Relaxed surfaces of Pt5SiMg (P4/mmm)

Miller indices refer to the conventional cell with roughly a = 3.9 Å, c = 6.9 Å. A slab's termination, or an adsorbate's site, needn't be the most stable one. Unless it was free, the lattice is the bulk crystal's, which may come from another functional.

A (112) slab (4 Mg, 20 Pt and 4 Si atoms), relaxed in RPBE:
28
Lattice="5.6117 0 0 0 9.074 0 0 0 21.3067" pbc="T T F"
Pt 1.356 3.101 7.237
Pt 4.256 3.101 7.237
Pt 0 5.562 7.321
Mg 2.806 5.627 7.321
Si 2.806 1.048 7.434
Pt 1.383 8.098 7.543
Pt 4.228 8.098 7.543
Pt 1.387 1.35 9.401
Pt 4.224 1.35 9.401
Pt 2.806 3.851 9.523
Mg 0 3.885 9.566
Si 0 8.379 9.553
Pt 1.41 6.348 9.75
Pt 4.202 6.348 9.75
Pt 1.396 8.727 11.557
Pt 4.216 8.727 11.557
Mg 2.806 2.116 11.741
Pt 0 2.15 11.784
Si 2.806 6.696 11.754
Pt 1.418 4.651 11.905
Pt 4.193 4.651 11.905
Pt 1.423 6.977 13.764
Pt 4.189 6.977 13.764
Si 0 4.953 13.873
Mg 0 0.374 13.986
Pt 2.806 0.439 13.986
Pt 1.45 2.9 14.07
Pt 4.162 2.9 14.07

A (112) slab with O added as an adsorbate (4 Mg, 1 O, 20 Pt and 4 Si atoms), relaxed in RPBE with the first 14 atoms held:
29
Lattice="5.6117 0 0 0 9.074 0 0 0 21.3067" pbc="T T F"
Pt 1.356 3.101 5.987
Pt 4.256 3.101 5.987
Pt 0 5.562 6.071
Mg 2.806 5.627 6.071
Si 2.806 1.048 6.184
Pt 1.383 8.098 6.293
Pt 4.228 8.098 6.293
Pt 1.387 1.35 8.151
Pt 4.224 1.35 8.151
Mg 0 3.885 8.316
Pt 2.806 3.851 8.273
Si 0 8.379 8.303
Pt 1.41 6.348 8.5
Pt 4.202 6.348 8.5
Pt 1.398 8.734 10.268
Pt 4.214 8.734 10.268
Pt 0 2.149 10.541
Mg 2.806 2.134 10.49
Si 2.806 6.674 10.482
Pt 1.421 4.621 10.723
Pt 4.191 4.621 10.723
Si 0 5.25 12.55
Pt 1.457 7.108 12.514
Pt 4.157 7.108 12.514
Mg 0.001 0.376 12.737
Pt 2.806 0.461 12.662
Pt 1.475 2.73 12.931
Pt 4.138 2.729 12.931
O 0 4.101 13.76

A (112) slab with O added as an adsorbate (4 Mg, 1 O, 20 Pt and 4 Si atoms), relaxed in RPBE with the first 14 atoms held:
29
Lattice="5.6117 0 0 0 9.074 0 0 0 21.3067" pbc="T T F"
Pt 1.356 3.101 5.987
Pt 4.256 3.101 5.987
Pt 0 5.562 6.071
Mg 2.806 5.627 6.071
Si 2.806 1.048 6.184
Pt 1.383 8.098 6.293
Pt 4.228 8.098 6.293
Pt 1.387 1.35 8.151
Pt 4.224 1.35 8.151
Mg 0 3.885 8.316
Pt 2.806 3.851 8.273
Si 0 8.379 8.303
Pt 1.41 6.348 8.5
Pt 4.202 6.348 8.5
Pt 4.251 8.72 10.315
Pt 1.432 8.751 10.342
Mg 2.836 2.102 10.503
Si 2.814 6.687 10.473
Pt 0.019 2.128 10.564
Pt 1.428 4.63 10.639
Pt 4.195 4.61 10.659
Pt 1.407 6.923 12.476
Pt 4.17 6.906 12.485
Si 0.015 4.93 12.613
Pt 2.758 0.3 12.783
Pt 1.529 2.931 12.793
Mg 0.045 0.279 12.854
Pt 4.267 2.953 12.862
O 4.197 1.2 13.916

A (112) slab with CO added as an adsorbate (1 C, 4 Mg, 1 O, 20 Pt and 4 Si atoms), relaxed in RPBE with the first 14 atoms held:
30
Lattice="5.6117 0 0 0 9.074 0 0 0 21.3067" pbc="T T F"
Pt 1.356 3.101 5.987
Pt 4.256 3.101 5.987
Pt 0 5.562 6.071
Mg 2.806 5.627 6.071
Si 2.806 1.048 6.184
Pt 1.383 8.098 6.293
Pt 4.228 8.098 6.293
Pt 1.387 1.35 8.151
Pt 4.224 1.35 8.151
Mg 0 3.885 8.316
Pt 2.806 3.851 8.273
Si 0 8.379 8.303
Pt 1.41 6.348 8.5
Pt 4.202 6.348 8.5
Pt 1.393 8.727 10.318
Pt 4.219 8.728 10.318
Mg 2.806 2.102 10.52
Si 2.806 6.695 10.488
Pt 0 2.142 10.55
Pt 1.421 4.637 10.657
Pt 4.192 4.637 10.657
Pt 1.428 6.972 12.501
Pt 4.184 6.972 12.501
Si 0.001 4.953 12.603
Mg 0 0.337 12.73
Pt 2.806 0.394 12.875
Pt 1.43 2.895 12.876
Pt 4.182 2.895 12.876
C 2.807 1.967 14.232
O 2.807 2.003 15.428

A (112) slab with CO added as an adsorbate (1 C, 4 Mg, 1 O, 20 Pt and 4 Si atoms), relaxed in RPBE with the first 14 atoms held:
30
Lattice="5.6117 0 0 0 9.074 0 0 0 21.3067" pbc="T T F"
Pt 1.356 3.101 5.987
Pt 4.256 3.101 5.987
Pt 0 5.562 6.071
Mg 2.806 5.627 6.071
Si 2.806 1.048 6.184
Pt 1.383 8.098 6.293
Pt 4.228 8.098 6.293
Pt 1.387 1.35 8.151
Pt 4.224 1.35 8.151
Mg 0 3.885 8.316
Pt 2.806 3.851 8.273
Si 0 8.379 8.303
Pt 1.41 6.348 8.5
Pt 4.202 6.348 8.5
Pt 1.394 8.737 10.311
Pt 4.219 8.737 10.311
Mg 2.806 2.12 10.521
Si 2.806 6.697 10.489
Pt 0 2.14 10.581
Pt 1.422 4.629 10.662
Pt 4.19 4.629 10.662
Pt 1.426 6.97 12.496
Pt 4.185 6.97 12.496
Si 0 4.983 12.612
Pt 2.806 0.399 12.724
Mg 0 0.332 12.774
Pt 1.407 2.882 12.925
Pt 4.205 2.882 12.925
C 2.806 3.135 14.369
O 2.806 3.354 15.528

A (112) slab with CO added as an adsorbate (1 C, 4 Mg, 1 O, 20 Pt and 4 Si atoms), relaxed in RPBE with the first 14 atoms held:
30
Lattice="5.6117 0 0 0 9.074 0 0 0 21.3067" pbc="T T F"
Pt 1.356 3.101 5.987
Pt 4.256 3.101 5.987
Pt 0 5.562 6.071
Mg 2.806 5.627 6.071
Si 2.806 1.048 6.184
Pt 1.383 8.098 6.293
Pt 4.228 8.098 6.293
Pt 1.387 1.35 8.151
Pt 4.224 1.35 8.151
Mg 0 3.885 8.316
Pt 2.806 3.851 8.273
Si 0 8.379 8.303
Pt 1.41 6.348 8.5
Pt 4.202 6.348 8.5
Pt 1.385 8.722 10.301
Pt 4.202 8.717 10.291
Mg 2.772 2.115 10.493
Si 2.82 6.666 10.492
Pt 5.537 2.128 10.588
Pt 1.427 4.629 10.644
Pt 4.197 4.583 10.683
Pt 1.45 6.984 12.505
Pt 4.201 6.971 12.494
Si 0.034 4.996 12.599
Mg 0 0.343 12.717
Pt 2.781 0.439 12.689
Pt 1.472 2.912 12.809
Pt 4.238 2.935 13.023
C 3.967 2.703 14.861
O 3.829 2.617 16.008
